Relaxed surfaces of Zr2Co17 (P63/mmc)

Miller indices refer to the conventional cell with roughly a = 8.1 Å, c = 8.0 Å. A slab's termination, or an adsorbate's site, needn't be the most stable one. Unless it was free, the lattice is the bulk crystal's, which may come from another functional.

A (0001) slab (68 Co and 8 Zr atoms, net moment 111.7 μB), relaxed in r2SCAN with the first 38 atoms held:
76
Lattice="8.1347 0 0 -4.0673 7.0448 0 0 0 29.8115" pbc="T T F"
Co 2.776 0.172 6.269
Co 5.358 0.172 6.269
Co 1.537 2.318 6.269
Co 6.597 2.318 6.269
Co 2.828 4.554 6.269
Co 5.306 4.554 6.269
Zr 0 4.697 6.421
Zr 0 0 6.663
Co 4.067 2.348 7.12
Co 0 2.337 8.099
Co -2.043 5.876 8.099
Co 2.043 5.876 8.099
Co 4.067 0.039 8.199
Co 2.067 3.503 8.199
Co 6.067 3.503 8.199
Co 2.049 1.183 8.351
Co 6.086 1.183 8.351
Co 4.067 4.679 8.351
Co 0 4.697 9.066
Zr 0 0 10.244
Zr 4.067 2.348 10.244
Co -1.188 2.574 10.244
Co 1.188 2.574 10.244
Co -2.432 4.729 10.244
Co 2.432 4.729 10.244
Co -1.244 6.787 10.244
Co 1.244 6.787 10.244
Co 0 4.697 11.407
Co 2.009 1.16 12.082
Co 6.125 1.16 12.082
Co 4.067 4.725 12.082
Co 4.067 0 12.24
Co -2.034 3.522 12.24
Co 2.034 3.522 12.24
Co 0 2.32 12.399
Co -2.058 5.885 12.399
Co 2.058 5.885 12.399
Co 4.067 2.348 13.074
Zr 0 0 14.239
Co 2.829 0.281 14.241
Co 5.306 0.281 14.241
Co 1.658 2.309 14.241
Co 6.477 2.309 14.241
Co 2.896 4.454 14.241
Co 5.238 4.454 14.241
Zr 0 4.697 14.228
Co 4.067 2.348 15.408
Co 0 2.321 16.041
Co -2.057 5.884 16.041
Co 2.057 5.884 16.041
Co -2.028 3.526 16.214
Co 2.028 3.526 16.214
Co 0 7.038 16.214
Co 2.006 1.158 16.431
Co 6.129 1.158 16.431
Co 4.067 4.729 16.431
Co 0 4.697 17.1
Zr 0 0 18.036
Zr 4.067 2.348 18.173
Co -1.164 2.65 18.234
Co 1.164 2.65 18.234
Co -2.354 4.712 18.234
Co 2.354 4.712 18.234
Co -1.19 6.727 18.234
Co 1.19 6.727 18.234
Co 0 4.697 19.525
Co 2.12 1.224 19.88
Co 6.015 1.224 19.88
Co 4.067 4.597 19.88
Co 0 2.199 20.267
Co -2.163 5.946 20.267
Co 2.163 5.946 20.267
Co -2.012 3.535 20.351
Co 2.012 3.535 20.351
Co 0 7.02 20.351
Co 4.067 2.348 20.82

A (0001) slab with O added as an adsorbate (68 Co, 1 O and 8 Zr atoms, net moment 113.1 μB), relaxed in r2SCAN with the first 38 atoms held:
77
Lattice="8.1347 0 0 -4.0673 7.0448 0 0 0 29.8115" pbc="T T F"
Co 4.067 2.348 6.479
Co 0 2.198 7.036
Co -2.011 3.536 6.958
Co 2.011 3.536 6.958
Co -2.164 5.946 7.036
Co 2.164 5.946 7.036
Co 0 7.018 6.958
Co 2.12 1.224 7.412
Co 6.014 1.224 7.412
Co 4.067 4.596 7.412
Co 0 4.697 7.791
Zr 4.067 2.348 9.132
Co -1.168 2.641 9.067
Co 1.168 2.641 9.067
Co -2.364 4.713 9.067
Co 2.364 4.713 9.067
Co -1.196 6.735 9.067
Co 1.196 6.735 9.067
Zr 0 0 9.268
Co 0 4.697 10.244
Co 2.009 1.16 10.919
Co 6.125 1.16 10.919
Co 4.067 4.725 10.919
Co 4.067 0 11.077
Co -2.034 3.522 11.077
Co 2.034 3.522 11.077
Co 0 2.32 11.236
Co -2.058 5.885 11.236
Co 2.058 5.885 11.236
Co 4.067 2.348 11.911
Zr 0 0 13.074
Co 2.823 0.258 13.074
Co 5.312 0.258 13.074
Co 1.635 2.316 13.074
Co 6.5 2.316 13.074
Co 2.879 4.471 13.074
Co 5.255 4.471 13.074
Zr 0 4.697 13.074
Co 4.067 2.347 14.251
Co 0 2.317 14.905
Co -2.058 5.882 14.908
Co 2.058 5.882 14.908
Co 4.068 0.004 15.074
Co 2.04 3.518 15.069
Co 6.095 3.518 15.069
Co 2.013 1.159 15.246
Co 6.122 1.159 15.246
Co 4.067 4.721 15.258
Co 0 4.69 15.888
Zr 4.066 7.033 17.017
Zr 4.068 2.355 17.089
Co -1.18 2.586 17.056
Co 1.181 2.585 17.055
Co -2.376 4.723 17.06
Co 2.376 4.724 17.061
Co -1.235 6.765 17.062
Co 1.234 6.764 17.063
Co -0.001 4.699 18.263
Co 2.049 1.181 18.915
Co 6.088 1.181 18.912
Co 4.068 4.697 18.873
Co 4.068 0.044 19.075
Co 2.055 3.513 19.098
Co 6.081 3.513 19.1
Co 0.001 2.34 19.183
Co -2.032 5.874 19.242
Co 2.033 5.872 19.247
Co 4.067 2.353 20.169
Zr 4.065 7.035 20.558
Co 1.515 2.306 21.013
Co 6.621 2.309 21.014
Co 2.891 4.462 21.018
Co 5.253 4.476 21.018
Zr 0.004 4.74 21.012
Co 2.786 0.26 21.094
Co 5.339 0.275 21.094
O 0.003 6.374 22.152
